Relaxed crystal structures

Pb3I4Br2 (R-3m), relaxed in rev-vdW-DF2:
{"group": "R-3m", "cell": {"a": 4.526, "c": 61.01}, "sites": [["Pb", "3a", 0, 0, 0], ["Pb", "6c", 0, 0, 0.4416], ["I", "6c", 0, 0, 0.1934], ["I", "6c", 0, 0, 0.3018], ["Br", "6c", 0, 0, 0.0819]]}

PbIBr (Pmn21), relaxed in rev-vdW-DF2:
{"group": "Pmn2_1", "cell": {"a": 4.825, "b": 7.931, "c": 5.831}, "sites": [["Pb", "2a", 0, 0.211, 0], ["Br", "2a", 0, 0.0488, 0.526], ["I", "2a", 0, 0.5915, 0.2582]]}

PbIBr (P3m1), relaxed in rev-vdW-DF2:
{"group": "P3m1", "cell": {"a": 4.499, "c": 6.639}, "sites": [["Pb", "1a", 0, 0, 0], ["I", "1b", "1/3", "2/3", 0.2916], ["Br", "1c", "2/3", "1/3", 0.7529]]}

PbIBr (P-6m2), relaxed in rev-vdW-DF2:
{"group": "P-6m2", "cell": {"a": 5.175, "c": 4.466}, "sites": [["Pb", "1a", 0, 0, 0], ["I", "1d", "1/3", "2/3", 0.5], ["Br", "1e", "2/3", "1/3", 0]]}

PbICl (Cmcm), relaxed in rev-vdW-DF2:
{"group": "Cmcm", "cell": {"a": 4.513, "b": 19.684, "c": 4.609}, "sites": [["Pb", "4c", 0, 0.1553, 0.25], ["I", "4c", 0, 0.4116, 0.25], ["Cl", "4c", 0, 0.7508, 0.25]]}

PbIBr (Aem2), relaxed in rev-vdW-DF2:
{"group": "Aem2", "cell": {"a": 8.381, "b": 6.909, "c": 6.976}, "sites": [["Pb", "4c", 0.2302, 0.25, 0.28], ["I", "4c", 0.6358, 0.25, 0.2331], ["Br", "4a", 0, 0, 0.0105]]}

TlPbI3 (Cmcm), relaxed in rev-vdW-DF2:
{"group": "Cmcm", "cell": {"a": 4.629, "b": 14.963, "c": 11.87}, "sites": [["Tl", "4c", 0, 0.2475, 0.25], ["Pb", "4a", 0, 0, 0], ["I", "4c", 0, 0.9197, 0.25], ["I", "8f", 0, 0.3551, 0.5571]]}

Pb2GeBr6 (P-31m), relaxed in rev-vdW-DF2:
{"group": "P-31m", "cell": {"a": 7.407, "c": 6.363}, "sites": [["Pb", "2c", "1/3", "2/3", 0], ["Ge", "1a", 0, 0, 0], ["Br", "6k", 0.3123, 0, 0.2628]]}

Pb2GeBr6 (P31m), relaxed in r2SCAN+rVV10:
{"group": "P31m", "cell": {"a": 7.975, "c": 5.081}, "sites": [["Pb", "2b", "1/3", "2/3", 0], ["Ge", "1a", 0, 0, 0.1169], ["Br", "3c", 0.2543, 0, 0.8113], ["Br", "3c", 0.5911, 0, 0.3388]]}
